Relaxed structures from a DFT study of the gas-phase oxidative addition Ru(dmbd)(CO)2 + HCl → RuH(dmbd)Cl(CO)2; dmbd: 2,3-dimethylbutadiene

They can include metastable forms and fragments. Learned potentials proposed many of the starting structures.

A free molecule (8 C, 1 Cl, 11 H, 2 O and 1 Ru atoms, singlet), relaxed in ωB97X-D3(BJ):
23
pbc="F F F"
Ru -1.073 -0.494 0.321
C 0.857 -1.139 1.205
H 1.173 -2.183 1.127
H 0.733 -0.767 2.222
C 1.1 -0.302 0.103
C 1.891 -0.792 -1.083
H 2.928 -0.424 -1.002
H 1.925 -1.89 -1.09
H 1.481 -0.451 -2.042
C 0.491 1.028 0.116
C -0.293 1.373 1.23
H -0.879 2.293 1.171
H -0.086 1.019 2.24
C 0.627 1.967 -1.056
H 0.607 1.45 -2.023
H 1.584 2.509 -0.974
H -0.182 2.71 -1.042
C -1.57 -2.309 -0.086
O -1.828 -3.393 -0.304
C -2.775 0.322 -0.059
O -3.766 0.837 -0.26
Cl -2.015 -0.95 2.544
H -0.929 -0.414 -1.26

The reactants' complex (8 C, 1 Cl, 11 H, 2 O and 1 Ru atoms, singlet), relaxed in ωB97X-D3(BJ):
23
pbc="F F F"
Ru 0.264 -0.355 1.126
C 0.181 -1.698 -0.578
H -0.534 -2.527 -0.627
H 1.199 -1.99 -0.852
C -0.328 -0.41 -0.99
C -1.739 -0.266 -1.508
H -2.343 -1.142 -1.232
H -2.242 0.634 -1.129
H -1.725 -0.208 -2.609
C 0.504 0.716 -0.748
C 1.775 0.402 -0.1
H 2.362 1.266 0.232
H 2.404 -0.389 -0.525
C 0.109 2.134 -1.074
H -0.971 2.311 -0.981
H 0.403 2.379 -2.109
H 0.63 2.839 -0.409
C 1.311 -1.488 2.227
O 2.055 -2.152 2.794
C 0.315 1.174 2.255
O 0.385 2.121 2.9
Cl -2.076 -1.042 1.895
H -1.939 -2.31 2.041

An intermediate (8 C, 1 Cl, 11 H, 2 O and 1 Ru atoms, singlet), relaxed in ωB97X-D3(BJ):
23
pbc="F F F"
Ru -0.184 0.497 1.128
C 1.216 1.3 -0.193
H 2.272 1.337 0.097
H 0.872 2.241 -0.636
C 0.761 0.036 -0.759
C 1.722 -1.08 -1.081
H 2.624 -0.999 -0.457
H 1.288 -2.077 -0.928
H 2.042 -1.009 -2.135
C -0.65 -0.052 -0.945
C -1.43 1.092 -0.553
H -2.515 0.947 -0.519
H -1.126 2.095 -0.865
C -1.328 -1.33 -1.376
H -0.8 -2.232 -1.038
H -1.378 -1.361 -2.477
H -2.357 -1.367 -0.994
C 1.21 -0.134 2.257
O 2.106 -0.476 2.886
C -0.632 2.037 2.19
O -0.842 3.017 2.739
Cl -2.053 -1.155 2.08
H -0.817 -1.327 1.579
